Relaxed structures from a DFT study of a vacancy of S in free-standing monolayer WS2 (2H) under 4% biaxial tension

They can include metastable forms and reference structures, such as a clean host or a free molecule. Learned potentials proposed many of the starting structures, and made any amorphous part.

A slab (S71W36, charge +2), relaxed in r2SCAN+rVV10:
107
Lattice="19.7807 0 0 -9.8903 17.1306 0 0 0 19" pbc="T T F"
S 3.368 1.936 7.951
S 6.623 1.91 7.982
S 9.89 1.907 7.988
S 13.157 1.91 7.982
S 16.412 1.936 7.951
S -1.713 4.803 7.951
S 1.713 4.803 7.952
S 4.98 4.778 8
S 8.253 4.766 7.994
S 11.527 4.766 7.994
S 14.8 4.778 7.999
S -3.318 7.635 7.983
S 0 7.605 7.987
S 3.317 7.635 7.983
S 6.606 7.618 7.994
S 9.89 7.613 7.998
S 13.174 7.618 7.994
S -4.949 10.466 7.988
S -1.65 10.469 7.979
S 1.65 10.469 7.979
S 4.948 10.466 7.988
S 8.243 10.454 7.994
S 11.537 10.454 7.994
S -6.585 13.294 7.982
S -3.298 13.322 7.979
S -0.001 13.323 7.981
S 3.296 13.321 7.979
S 6.584 13.294 7.982
S 9.89 13.282 7.999
S -8.236 16.099 7.951
S 8.234 16.099 7.951
S -4.953 16.182 7.986
S -1.648 16.18 7.979
S 1.646 16.18 7.979
S 4.951 16.182 7.986
S 0 1.903 8.605
W 3.27 0.015 9.484
W 6.602 0.007 9.503
W 9.89 -0.002 9.507
W 13.178 0.007 9.503
W 16.51 0.015 9.484
W 4.991 2.859 9.518
W 8.253 2.861 9.517
W 11.527 2.861 9.517
W 14.788 2.859 9.518
W 1.841 2.966 9.485
W 17.938 2.966 9.485
W 0 5.679 9.485
W 3.324 5.748 9.518
W 6.616 5.723 9.522
W 9.89 5.713 9.523
W 13.164 5.723 9.522
W 16.456 5.748 9.518
W -1.66 8.569 9.504
W 1.659 8.569 9.504
W 4.955 8.571 9.517
W 8.244 8.563 9.523
W 11.536 8.563 9.523
W 14.824 8.571 9.517
W -3.296 11.42 9.507
W -0.001 11.418 9.503
W 3.295 11.421 9.507
W 6.593 11.407 9.516
W 9.89 11.393 9.522
W 13.187 11.407 9.516
W 8.222 14.232 9.518
W 11.558 14.232 9.517
W -4.948 14.264 9.503
W -1.651 14.276 9.503
W 1.65 14.276 9.503
W 4.947 14.264 9.503
W 9.89 16.906 9.484
S 3.326 1.911 11.034
S 6.621 1.898 11.04
S 9.89 1.897 11.039
S 13.159 1.898 11.04
S 16.453 1.911 11.033
S -1.672 4.779 11.034
S 1.671 4.779 11.034
S 4.972 4.773 11.037
S 8.252 4.76 11.049
S 11.528 4.76 11.049
S 14.808 4.773 11.037
S -3.307 7.639 11.04
S -0.001 7.592 11.007
S 3.307 7.639 11.04
S 6.6 7.621 11.049
S 9.89 7.613 11.049
S 13.18 7.621 11.049
S -4.941 10.471 11.039
S -1.646 10.468 11.029
S 1.645 10.468 11.029
S 4.94 10.471 11.039
S 8.238 10.458 11.049
S 11.541 10.458 11.049
S -6.576 13.301 11.04
S -3.296 13.326 11.029
S -0.001 13.323 11.025
S 3.295 13.326 11.029
S 6.575 13.302 11.04
S 9.89 13.292 11.037
S -8.235 16.148 11.033
S 8.234 16.148 11.033
S -4.964 16.189 11.006
S -1.65 16.176 11.029
S 1.649 16.176 11.029
S 4.963 16.189 11.007

A slab (S71W36, charge +2), relaxed in r2SCAN+rVV10:
107
Lattice="19.7807 0 0 -9.8903 17.1306 0 0 0 19" pbc="T T F"
S 0.001 1.903 7.935
S 3.279 1.925 7.969
S 6.586 1.91 8.012
S 9.891 1.908 8.019
S 13.196 1.91 8.013
S 16.503 1.925 7.969
S -1.659 4.733 7.969
S 1.658 4.731 7.97
S 4.945 4.758 8.014
S 8.242 4.76 8.026
S 11.54 4.76 8.026
S 14.836 4.759 8.014
S -3.299 7.604 8.013
S 0 7.603 7.999
S 3.299 7.603 8.013
S 6.595 7.612 8.026
S 9.89 7.614 8.031
S 13.186 7.612 8.026
S -4.949 10.466 8.02
S -1.65 10.464 8.009
S 1.651 10.464 8.01
S 4.95 10.466 8.019
S 8.244 10.468 8.026
S 11.537 10.468 8.026
S -6.603 13.327 8.013
S -3.301 13.324 8.009
S 0.001 13.324 8.008
S 3.302 13.324 8.009
S 6.604 13.327 8.013
S 9.891 13.324 8.014
S -8.269 16.184 7.97
S -4.953 16.184 7.998
S -1.65 16.183 8.009
S 1.652 16.183 8.009
S 4.955 16.184 7.998
S 8.271 16.184 7.969
W 3.263 0.02 9.49
W 6.583 0.004 9.523
W 9.891 0 9.53
W 13.2 0.004 9.523
W 16.52 0.02 9.49
W 0.002 0.058 9.466
W -1.598 2.827 9.466
W 1.599 2.825 9.467
W 4.924 2.855 9.524
W 8.236 2.853 9.538
W 11.546 2.853 9.538
W 14.858 2.855 9.524
W -3.286 5.692 9.524
W 0 5.669 9.491
W 3.286 5.69 9.524
W 6.588 5.707 9.542
W 9.89 5.708 9.547
W 13.193 5.707 9.542
W -4.941 8.561 9.539
W -1.646 8.553 9.524
W 1.647 8.553 9.523
W 4.941 8.56 9.538
W 8.241 8.566 9.547
W 11.54 8.566 9.547
W -6.595 11.426 9.538
W -3.297 11.42 9.53
W 0 11.417 9.525
W 3.298 11.42 9.53
W 6.596 11.427 9.538
W 9.89 11.427 9.542
W -8.252 14.294 9.524
W -4.954 14.283 9.523
W -1.651 14.277 9.525
W 1.652 14.277 9.525
W 4.955 14.283 9.523
W 8.254 14.295 9.524
S 3.216 1.899 11.01
S 6.573 1.899 11.046
S 13.21 1.899 11.046
S 16.567 1.899 11.01
S -1.604 4.689 11.01
S 1.604 4.688 11.01
S 4.929 4.749 11.049
S 14.853 4.749 11.049
S -3.283 7.596 11.046
S 0 7.577 11.028
S 3.283 7.596 11.046
S -1.645 10.461 11.043
S 1.646 10.461 11.043
S -6.601 13.345 11.046
S -3.302 13.33 11.043
S 0.001 13.324 11.042
S 3.303 13.33 11.043
S 6.602 13.345 11.045
S 9.891 13.343 11.05
S -4.975 16.197 11.027
S -1.656 16.18 11.043
S 1.658 16.18 11.043
S 4.978 16.197 11.027
S -8.278 16.252 11.01
S 8.281 16.253 11.01
S 9.891 1.899 11.053
S 8.237 4.753 11.06
S 11.544 4.753 11.061
S 6.586 7.611 11.061
S 9.89 7.613 11.065
S 13.194 7.611 11.061
S -4.941 10.471 11.053
S 4.942 10.471 11.053
S 8.24 10.476 11.061
S 11.541 10.476 11.061

A slab (S71W36), relaxed in r2SCAN+rVV10:
107
Lattice="19.7807 0 0 -9.8903 17.1306 0 0 0 19" pbc="T T F"
S 0.001 1.903 7.939
S 3.278 1.925 7.973
S 6.585 1.909 8.009
S 9.891 1.907 8.013
S 13.197 1.909 8.008
S 16.505 1.925 7.972
S -1.657 4.731 7.972
S 1.657 4.73 7.973
S 4.943 4.757 8.01
S 8.24 4.758 8.016
S 11.541 4.758 8.016
S 14.838 4.757 8.01
S -3.298 7.603 8.008
S 0 7.603 7.998
S 3.297 7.602 8.009
S 6.593 7.612 8.016
S 9.89 7.613 8.017
S 13.188 7.612 8.016
S -4.948 10.467 8.013
S -1.65 10.464 8.007
S 1.65 10.464 8.007
S 4.948 10.467 8.013
S 8.243 10.47 8.016
S 11.538 10.47 8.016
S -6.603 13.328 8.009
S -3.301 13.324 8.007
S 0 13.323 8.007
S 3.302 13.324 8.007
S 6.604 13.329 8.008
S 9.891 13.326 8.01
S -8.269 16.185 7.973
S -4.954 16.184 7.998
S -1.651 16.182 8.007
S 1.652 16.182 8.007
S 4.955 16.184 7.998
S 8.272 16.186 7.972
W 3.263 0.02 9.497
W 6.583 0.005 9.526
W 9.891 0.001 9.53
W 13.199 0.005 9.525
W 16.52 0.02 9.495
W 0.001 0.059 9.473
W -1.596 2.825 9.472
W 1.598 2.825 9.473
W 4.924 2.856 9.526
W 8.236 2.854 9.535
W 11.546 2.854 9.535
W 14.858 2.856 9.525
W -3.287 5.691 9.525
W 0 5.669 9.496
W 3.287 5.691 9.526
W 6.589 5.707 9.537
W 9.89 5.709 9.539
W 13.192 5.707 9.537
W -4.941 8.56 9.535
W -1.647 8.553 9.525
W 1.647 8.553 9.525
W 4.941 8.56 9.535
W 8.241 8.566 9.539
W 11.539 8.566 9.538
W -6.596 11.426 9.535
W -3.298 11.419 9.53
W 0 11.417 9.528
W 3.298 11.42 9.53
W 6.596 11.426 9.535
W 9.89 11.427 9.536
W -8.253 14.293 9.525
W -4.955 14.282 9.525
W -1.651 14.277 9.528
W 1.652 14.277 9.527
W 4.956 14.283 9.525
W 8.254 14.294 9.525
S 3.219 1.9 11.02
S 13.208 1.902 11.05
S 16.564 1.9 11.019
S -1.607 4.692 11.019
S 1.606 4.691 11.019
S 0 7.578 11.033
S -1.647 10.46 11.048
S 1.647 10.461 11.048
S -3.303 13.329 11.048
S 0 13.324 11.048
S 3.303 13.329 11.048
S 6.602 13.342 11.05
S -8.278 16.248 11.02
S -4.975 16.196 11.034
S -1.655 16.181 11.048
S 1.657 16.181 11.048
S 4.977 16.197 11.033
S 8.28 16.249 11.019
S 6.575 1.902 11.051
S 9.891 1.901 11.055
S 4.932 4.751 11.054
S 8.238 4.755 11.059
S 11.543 4.755 11.059
S 14.849 4.751 11.053
S -3.286 7.597 11.05
S 3.285 7.597 11.05
S 6.589 7.612 11.059
S 9.89 7.613 11.061
S 13.192 7.612 11.059
S -4.944 10.469 11.055
S 4.944 10.47 11.055
S 8.241 10.474 11.059
S 11.54 10.474 11.059
S -6.602 13.342 11.05
S 9.89 13.339 11.054

A slab (S71W36, net moment 2 μB), relaxed in r2SCAN+rVV10:
107
Lattice="19.7807 0 0 -9.8903 17.1306 0 0 0 19" pbc="T T F"
S 3.354 1.906 7.942
S 16.422 1.899 7.938
S 6.613 1.903 7.992
S 9.89 1.902 8
S 13.166 1.901 7.99
S -1.667 4.799 7.959
S 1.669 4.786 7.967
S 4.96 4.767 8.002
S 8.247 4.762 8.005
S 11.532 4.762 8.003
S 14.819 4.768 7.996
S -3.304 7.626 7.999
S 0.002 7.612 8.006
S 3.305 7.622 8.003
S 6.599 7.618 8.012
S 9.89 7.618 8.014
S 13.182 7.62 8.008
S -4.949 10.471 8.01
S -1.648 10.468 8.005
S 1.651 10.467 8.007
S 4.95 10.469 8.013
S 8.245 10.469 8.017
S 11.537 10.469 8.016
S -6.598 13.318 8.007
S -3.297 13.32 8.002
S 0.001 13.319 8.003
S 3.3 13.319 8.004
S 6.6 13.318 8.009
S 9.891 13.315 8.019
S -8.258 16.153 7.972
S -4.944 16.174 7.993
S -1.646 16.174 7.996
S 1.647 16.173 7.997
S 4.946 16.173 7.995
S 8.261 16.155 7.975
S -0.003 1.919 8.162
W 1.769 2.866 9.449
W 18.004 2.884 9.437
W 3.283 0.013 9.494
W 6.598 0.001 9.515
W 13.184 0.001 9.515
W 16.499 0.012 9.495
W 4.965 2.847 9.513
W 14.815 2.847 9.507
W 8.247 2.854 9.524
W 11.534 2.854 9.522
W -3.303 5.72 9.512
W 0 5.693 9.51
W 3.303 5.716 9.518
W 6.602 5.712 9.528
W 9.891 5.71 9.531
W 13.179 5.713 9.524
W -4.947 8.567 9.53
W -1.651 8.564 9.525
W 1.652 8.563 9.527
W 4.948 8.565 9.534
W 8.243 8.567 9.538
W 11.539 8.567 9.536
W -6.595 11.422 9.535
W -3.296 11.421 9.528
W 0.001 11.418 9.527
W 3.298 11.42 9.531
W 6.596 11.422 9.537
W 9.891 11.418 9.541
W -8.239 14.276 9.534
W -4.947 14.273 9.521
W -1.649 14.274 9.522
W 1.65 14.274 9.523
W 4.949 14.273 9.524
W 8.242 14.276 9.535
W 0 17.127 9.52
W 9.9 17.085 9.49
S 3.295 1.896 11.029
S 6.601 1.898 11.042
S 9.891 1.898 11.045
S 13.181 1.9 11.04
S 16.487 1.903 11.023
S -1.652 4.719 11.013
S 1.648 4.712 11.016
S 4.949 4.754 11.038
S 11.538 4.755 11.049
S 14.833 4.755 11.032
S -3.296 7.611 11.047
S 0 7.596 11.037
S -1.647 10.466 11.049
S -3.297 13.328 11.046
S 0 13.324 11.045
S 3.298 13.327 11.048
S -8.251 16.217 11.031
S -4.959 16.189 11.025
S -1.65 16.178 11.041
S 1.652 16.178 11.042
S 4.961 16.19 11.027
S 8.261 16.219 11.029
S 8.245 4.755 11.051
S 3.296 7.609 11.051
S 6.594 7.611 11.056
S 9.891 7.612 11.057
S 13.188 7.611 11.053
S -4.942 10.47 11.053
S 1.648 10.465 11.051
S 4.944 10.469 11.056
S 8.241 10.468 11.062
S 11.542 10.468 11.061
S -6.589 13.329 11.053
S 6.592 13.329 11.055
S 9.892 13.327 11.058

A slab (S71W36, charge +1, net moment 3 μB), relaxed in r2SCAN+rVV10:
107
Lattice="19.7807 0 0 -9.8903 17.1306 0 0 0 19" pbc="T T F"
S 3.363 1.899 7.939
S 16.42 1.9 7.938
S 6.617 1.901 7.991
S 9.89 1.902 8
S 13.164 1.901 7.991
S -1.668 4.791 7.961
S 1.668 4.796 7.959
S 4.963 4.767 7.998
S 8.249 4.762 8.005
S 11.532 4.762 8.004
S 14.819 4.767 7.998
S -3.306 7.624 8.002
S 0 7.616 8.004
S 3.306 7.626 8.001
S 6.6 7.62 8.011
S 9.89 7.618 8.015
S 13.181 7.619 8.011
S -4.95 10.471 8.014
S -1.65 10.47 8.007
S 1.65 10.47 8.007
S 4.95 10.471 8.013
S 8.245 10.47 8.018
S 11.536 10.47 8.019
S -6.6 13.32 8.012
S -3.299 13.32 8.005
S -0.001 13.32 8.004
S 3.298 13.32 8.004
S 6.599 13.318 8.01
S 9.89 13.316 8.021
S -8.26 16.154 7.977
S -4.945 16.172 7.996
S -1.646 16.173 7.998
S 1.644 16.173 7.997
S 4.943 16.171 7.994
S 8.259 16.152 7.974
S 0.002 1.917 8.158
W 1.774 2.874 9.432
W 18.009 2.866 9.435
W 3.284 0.013 9.494
W 6.599 0.001 9.515
W 13.181 0 9.513
W 16.495 0.012 9.491
W 4.969 2.847 9.508
W 14.812 2.847 9.507
W 8.248 2.855 9.522
W 11.533 2.854 9.522
W -3.301 5.715 9.511
W 0 5.694 9.504
W 3.301 5.717 9.51
W 6.602 5.712 9.525
W 9.89 5.711 9.53
W 13.179 5.712 9.525
W -1.652 8.564 9.524
W 1.652 8.565 9.524
W 4.948 8.567 9.531
W 8.243 8.567 9.537
W 11.538 8.567 9.537
W 14.833 8.566 9.532
W -6.596 11.422 9.538
W -3.297 11.421 9.53
W 0 11.419 9.527
W 3.296 11.421 9.53
W 6.595 11.422 9.537
W 9.89 11.418 9.543
W -8.241 14.277 9.537
W -4.948 14.273 9.524
W -1.65 14.274 9.523
W 1.649 14.274 9.522
W 4.947 14.273 9.523
W 8.24 14.276 9.536
W 0 17.127 9.52
W 9.886 17.088 9.491
S 3.294 1.901 11.02
S 6.601 1.899 11.039
S 9.891 1.898 11.043
S 13.18 1.898 11.038
S 16.486 1.898 11.02
S -1.648 4.71 11.004
S 1.649 4.714 11.005
S 4.948 4.754 11.031
S 8.244 4.756 11.048
S 11.537 4.755 11.048
S 14.832 4.753 11.031
S -3.296 7.608 11.045
S 0 7.595 11.031
S 3.296 7.609 11.045
S -1.647 10.465 11.048
S 1.647 10.466 11.048
S -3.297 13.327 11.047
S 0 13.324 11.044
S 3.297 13.327 11.046
S -8.258 16.22 11.027
S -4.959 16.19 11.026
S -1.651 16.178 11.041
S 1.65 16.178 11.04
S 4.958 16.19 11.023
S 8.253 16.218 11.027
S 6.594 7.611 11.053
S 9.89 7.612 11.056
S 13.187 7.61 11.053
S -4.943 10.469 11.054
S 4.943 10.469 11.053
S 8.24 10.468 11.062
S 11.541 10.468 11.062
S -6.59 13.33 11.054
S 6.589 13.329 11.053
S 9.889 13.327 11.058

A slab (S71W36, charge +1, net moment 1 μB), relaxed in r2SCAN+rVV10:
107
Lattice="19.7807 0 0 -9.8903 17.1306 0 0 0 19" pbc="T T F"
S 0.001 1.904 7.946
S 3.277 1.924 7.977
S 6.584 1.908 8.012
S 9.891 1.905 8.013
S 13.198 1.909 8.01
S 16.505 1.925 7.975
S -1.657 4.731 7.974
S 1.657 4.729 7.977
S 4.942 4.756 8.013
S 8.24 4.757 8.016
S 11.541 4.758 8.015
S 14.839 4.757 8.011
S -3.297 7.603 8.009
S 0 7.602 8.001
S 3.296 7.602 8.011
S 6.592 7.611 8.016
S 9.89 7.613 8.016
S 13.188 7.612 8.015
S -4.947 10.467 8.013
S -1.65 10.464 8.008
S 1.65 10.464 8.008
S 4.947 10.467 8.013
S 8.243 10.471 8.015
S 11.538 10.471 8.015
S -6.603 13.33 8.011
S -3.301 13.324 8.008
S 0 13.323 8.008
S 3.302 13.325 8.008
S 6.604 13.33 8.01
S 9.891 13.327 8.012
S -8.269 16.186 7.977
S -4.954 16.184 8.001
S -1.651 16.182 8.009
S 1.653 16.182 8.008
S 4.956 16.184 8
S 8.273 16.186 7.976
W 3.264 0.02 9.5
W 6.584 0.004 9.526
W 9.892 0 9.529
W 13.199 0.004 9.524
W 16.52 0.02 9.497
W 0.002 0.058 9.477
W -1.599 2.827 9.476
W 1.599 2.825 9.478
W 4.925 2.855 9.528
W 8.237 2.853 9.534
W 11.545 2.853 9.533
W 14.857 2.856 9.525
W -3.287 5.692 9.525
W 0 5.67 9.498
W 3.287 5.691 9.528
W 6.588 5.706 9.535
W 9.89 5.708 9.535
W 13.192 5.707 9.534
W -4.941 8.561 9.532
W -1.647 8.554 9.525
W 1.647 8.554 9.525
W 4.941 8.561 9.533
W 8.241 8.566 9.535
W 11.539 8.566 9.534
W -6.595 11.426 9.533
W -3.297 11.419 9.529
W 0 11.417 9.527
W 3.298 11.42 9.529
W 6.595 11.426 9.533
W 9.89 11.427 9.534
W -8.253 14.293 9.527
W -4.954 14.282 9.526
W -1.65 14.277 9.527
W 1.652 14.277 9.526
W 4.955 14.283 9.524
W 8.254 14.294 9.526
S 3.22 1.9 11.021
S 6.577 1.901 11.049
S 13.207 1.901 11.047
S 16.562 1.9 11.019
S -1.608 4.693 11.019
S 1.606 4.692 11.02
S 14.848 4.751 11.05
S -3.286 7.599 11.047
S 0 7.58 11.032
S 3.286 7.599 11.048
S -1.646 10.461 11.046
S 1.647 10.462 11.046
S -6.601 13.34 11.048
S -3.301 13.328 11.046
S 0.001 13.323 11.045
S 3.303 13.329 11.045
S 6.601 13.341 11.047
S -8.277 16.248 11.02
S -4.972 16.195 11.034
S -1.654 16.18 11.046
S 1.657 16.18 11.045
S 4.976 16.196 11.032
S 8.28 16.249 11.019
S 9.892 1.901 11.051
S 4.933 4.751 11.052
S 8.239 4.755 11.054
S 11.542 4.755 11.053
S 6.589 7.612 11.054
S 9.89 7.613 11.054
S 13.191 7.612 11.053
S -4.943 10.469 11.051
S 4.943 10.47 11.051
S 8.241 10.473 11.054
S 11.54 10.473 11.054
S 9.89 13.338 11.052

A slab (S71W36), relaxed in HSE06:
107
Lattice="19.7116 0 0 -9.8558 17.0708 0 0 0 19" pbc="T T F"
S 0 1.897 7.938
S 3.266 1.921 7.976
S 6.563 1.904 8.014
S 9.857 1.901 8.02
S 13.15 1.904 8.015
S 16.447 1.921 7.976
S -1.653 4.713 7.976
S 1.654 4.712 7.976
S 4.928 4.742 8.016
S 8.213 4.743 8.025
S 11.5 4.743 8.025
S 14.785 4.742 8.016
S -3.287 7.577 8.015
S 0.001 7.577 8.002
S 3.288 7.577 8.015
S 6.572 7.586 8.025
S 9.856 7.587 8.028
S 13.141 7.586 8.025
S -4.931 10.43 8.021
S -1.644 10.428 8.013
S 1.645 10.428 8.013
S 4.932 10.43 8.02
S 8.215 10.433 8.025
S 11.498 10.433 8.025
S -6.58 13.281 8.014
S -3.29 13.278 8.013
S 0.001 13.277 8.013
S 3.29 13.278 8.013
S 6.581 13.281 8.014
S 9.856 13.278 8.016
S -8.244 16.128 7.976
S -4.936 16.128 8.001
S -1.645 16.126 8.013
S 1.646 16.126 8.013
S 4.937 16.127 8.002
S 8.245 16.128 7.976
W 3.251 0.02 9.493
W 6.56 0.005 9.525
W 9.856 0.002 9.531
W 13.153 0.005 9.525
W 16.462 0.02 9.494
W 0.001 0.061 9.47
W -1.59 2.815 9.47
W 1.591 2.815 9.47
W 4.907 2.847 9.525
W 8.208 2.845 9.537
W 11.505 2.845 9.538
W 14.806 2.847 9.526
W 0.001 5.649 9.494
W -3.275 5.671 9.526
W 3.277 5.671 9.526
W 6.566 5.687 9.54
W 9.856 5.689 9.544
W 13.147 5.688 9.541
W -4.924 8.531 9.538
W -1.641 8.523 9.525
W 1.642 8.523 9.525
W 4.925 8.53 9.538
W 8.213 8.536 9.544
W 11.5 8.536 9.544
W -6.573 11.387 9.538
W -3.286 11.38 9.531
W 0 11.377 9.528
W 3.287 11.38 9.531
W 6.574 11.386 9.538
W 9.856 11.387 9.54
W -8.225 14.244 9.525
W -4.938 14.233 9.525
W -1.645 14.228 9.528
W 1.646 14.228 9.528
W 4.939 14.233 9.525
W 8.226 14.244 9.525
S 3.207 1.893 11.014
S 6.55 1.895 11.046
S 13.162 1.895 11.047
S 16.506 1.893 11.014
S -1.6 4.675 11.014
S 1.601 4.675 11.014
S -3.273 7.57 11.046
S 0.001 7.55 11.027
S 3.274 7.57 11.046
S -1.64 10.424 11.044
S 1.641 10.424 11.044
S -6.579 13.297 11.046
S -3.291 13.284 11.043
S 0 13.277 11.043
S 3.292 13.283 11.044
S 6.58 13.296 11.046
S -4.959 16.141 11.027
S -1.651 16.125 11.043
S 1.652 16.125 11.044
S 4.96 16.141 11.027
S -8.249 16.193 11.013
S 8.251 16.193 11.014
S 9.856 1.895 11.052
S 4.914 4.733 11.05
S 8.209 4.738 11.058
S 11.504 4.738 11.058
S 14.799 4.734 11.051
S 6.565 7.585 11.058
S 9.856 7.587 11.062
S 13.147 7.585 11.058
S -4.926 10.434 11.052
S 4.926 10.433 11.052
S 8.213 10.438 11.058
S 11.5 10.439 11.058
S 9.856 13.295 11.051

A slab (S71W36, charge -1, net moment 1 μB), relaxed in r2SCAN+rVV10:
107
Lattice="19.7807 0 0 -9.8903 17.1306 0 0 0 19" pbc="T T F"
S -0.001 1.919 7.939
S 3.324 1.901 7.941
S 16.455 1.9 7.941
S 6.602 1.902 7.996
S 9.89 1.902 8.006
S 13.179 1.902 7.996
S -1.65 4.762 7.96
S 1.65 4.759 7.962
S 4.949 4.759 8
S 8.243 4.76 8.01
S 11.536 4.761 8.01
S 14.831 4.76 7.998
S -3.298 7.611 8.006
S 0 7.608 8.002
S 3.298 7.61 8.007
S 6.595 7.618 8.016
S 9.89 7.62 8.018
S 13.185 7.618 8.015
S -4.949 10.471 8.016
S -1.649 10.465 8.011
S 1.65 10.465 8.011
S 4.949 10.47 8.017
S 8.244 10.477 8.021
S 11.537 10.477 8.02
S -6.603 13.331 8.01
S -3.298 13.319 8.007
S 0.001 13.318 8.008
S 3.299 13.32 8.008
S 6.603 13.332 8.011
S 9.89 13.335 8.015
S -8.266 16.192 7.973
S -4.941 16.173 7.99
S -1.646 16.174 8.002
S 1.646 16.174 8.002
S 4.942 16.174 7.991
S 8.266 16.193 7.975
W 1.671 2.806 9.427
W 18.108 2.812 9.425
W 3.284 0.015 9.488
W 6.593 0 9.517
W 13.188 0 9.518
W 16.498 0.015 9.49
W 0.003 0.078 9.479
W 4.941 2.845 9.508
W 14.839 2.846 9.507
W 8.241 2.852 9.527
W 11.539 2.852 9.527
W -0.001 5.682 9.501
W 3.289 5.692 9.512
W 6.591 5.707 9.529
W 9.89 5.711 9.535
W 13.189 5.708 9.528
W 16.491 5.694 9.511
W -4.942 8.563 9.534
W -1.646 8.556 9.526
W 1.646 8.556 9.527
W 4.942 8.562 9.535
W 8.241 8.57 9.54
W 11.539 8.57 9.539
W -6.595 11.431 9.538
W -3.296 11.419 9.533
W 0 11.416 9.531
W 3.297 11.419 9.534
W 6.596 11.431 9.538
W 9.89 11.435 9.541
W -8.251 14.302 9.526
W -4.949 14.28 9.523
W -1.649 14.273 9.527
W 1.649 14.274 9.527
W 4.949 14.281 9.525
W 8.252 14.302 9.526
W 0 17.127 9.525
S 3.247 1.89 11.012
S 6.582 1.899 11.041
S 9.89 1.899 11.048
S 13.198 1.9 11.041
S 16.533 1.894 11.011
S -1.624 4.674 10.997
S 1.622 4.671 10.997
S 4.932 4.744 11.037
S 14.848 4.745 11.036
S -3.287 7.593 11.046
S 0 7.582 11.036
S 3.287 7.592 11.047
S -3.3 13.328 11.049
S 0 13.323 11.05
S 3.3 13.328 11.049
S -4.963 16.192 11.028
S -1.653 16.179 11.045
S 1.653 16.179 11.045
S 4.964 16.193 11.029
S -8.27 16.264 11.02
S 8.274 16.265 11.02
S 8.238 4.754 11.052
S 11.542 4.754 11.051
S 6.589 7.61 11.056
S 9.89 7.615 11.059
S 13.191 7.61 11.055
S -4.944 10.47 11.056
S -1.647 10.46 11.051
S 1.647 10.46 11.052
S 4.944 10.47 11.056
S 8.242 10.479 11.061
S 11.539 10.479 11.06
S -6.6 13.348 11.051
S 6.601 13.348 11.052
S 9.891 13.352 11.054

A slab (S71W36, charge -2, net moment 2 μB), relaxed in r2SCAN+rVV10:
107
Lattice="19.7807 0 0 -9.8903 17.1306 0 0 0 19" pbc="T T F"
S -0.02 1.911 7.935
S 16.458 1.896 7.95
S -1.657 4.789 7.946
S 3.295 1.908 7.964
S 6.588 1.906 8.012
S 9.886 1.904 8.019
S 13.181 1.902 8.007
S 1.647 4.731 7.98
S 4.937 4.754 8.02
S 8.235 4.759 8.025
S 11.533 4.759 8.019
S 14.828 4.762 8
S -3.3 7.621 8.005
S 0.003 7.613 8.003
S 3.295 7.6 8.021
S 6.589 7.612 8.03
S 9.884 7.616 8.027
S 13.183 7.617 8.019
S -4.948 10.471 8.017
S -1.645 10.468 8.014
S 1.654 10.466 8.02
S 4.948 10.466 8.029
S 8.24 10.471 8.029
S 11.535 10.472 8.024
S -6.596 13.323 8.01
S -3.292 13.32 8.01
S 0.005 13.321 8.015
S 3.302 13.321 8.02
S 6.603 13.331 8.02
S 9.89 13.329 8.017
S -8.24 16.17 7.958
S -4.935 16.173 7.992
S -1.643 16.177 8.011
S 1.651 16.177 8.015
S 4.949 16.177 8.005
S 8.261 16.191 7.978
W 18.114 2.876 9.411
W 0.061 0.048 9.452
W 3.285 0.005 9.488
W 9.892 -0.002 9.534
W 13.195 0 9.527
W 16.505 0.019 9.5
W 1.619 2.78 9.46
W 4.921 2.843 9.526
W 8.234 2.852 9.538
W 11.54 2.853 9.535
W 14.845 2.853 9.509
W -3.29 5.705 9.509
W -0.007 5.683 9.498
W 3.276 5.683 9.528
W 6.583 5.704 9.543
W 9.887 5.71 9.543
W 13.189 5.708 9.53
W -4.943 8.565 9.533
W -1.645 8.559 9.525
W 1.644 8.556 9.533
W 4.938 8.558 9.547
W 8.238 8.566 9.548
W 11.537 8.567 9.542
W -6.594 11.426 9.536
W -3.294 11.42 9.533
W 0.003 11.418 9.535
W 3.298 11.42 9.542
W 6.596 11.428 9.546
W 9.89 11.43 9.541
W -8.241 14.297 9.522
W -4.944 14.278 9.522
W -1.646 14.274 9.531
W 1.652 14.275 9.536
W 4.952 14.284 9.533
W 8.256 14.303 9.525
W -3.299 17.128 9.523
S 3.225 1.876 11.022
S 6.574 1.896 11.048
S 13.205 1.904 11.044
S 16.551 1.917 11
S -1.625 4.702 11.003
S 1.598 4.661 11.007
S 14.85 4.75 11.034
S -3.289 7.6 11.043
S -0.003 7.582 11.035
S -1.646 10.461 11.049
S -6.596 13.341 11.047
S -3.298 13.327 11.047
S 9.894 13.351 11.049
S -8.25 16.246 11.022
S -4.962 16.188 11.027
S -1.652 16.178 11.048
S 4.972 16.197 11.036
S 8.307 16.267 11.003
S 9.889 1.901 11.054
S 4.92 4.74 11.051
S 8.234 4.753 11.06
S 11.544 4.756 11.054
S 3.28 7.588 11.055
S 6.586 7.608 11.065
S 9.889 7.614 11.064
S 13.192 7.61 11.054
S -4.943 10.47 11.053
S 1.647 10.461 11.055
S 4.944 10.469 11.063
S 8.243 10.477 11.064
S 11.54 10.477 11.059
S 0.001 13.323 11.053
S 3.303 13.329 11.056
S 6.607 13.35 11.054
S 1.657 16.181 11.051
